Relaxed crystal structures

HoCoGe3 (I4mm), relaxed in r2SCAN:
{"group": "I4mm", "cell": {"a": 4.22, "c": 9.711}, "sites": [["Ho", "2a", 0, 0, 0], ["Co", "2a", 0, 0, 0.3313], ["Ge", "2a", 0, 0, 0.5606], ["Ge", "4b", 0, 0.5, 0.2375]]}

CeTiGe3 (P63/mmc), relaxed in r2SCAN:
{"group": "P6_3/mmc", "cell": {"a": 6.253, "c": 5.891}, "sites": [["Ce", "2c", "1/3", "2/3", 0.25], ["Ti", "2a", 0, 0, 0], ["Ge", "6h", 0.8021, 0.6042, 0.25]]}
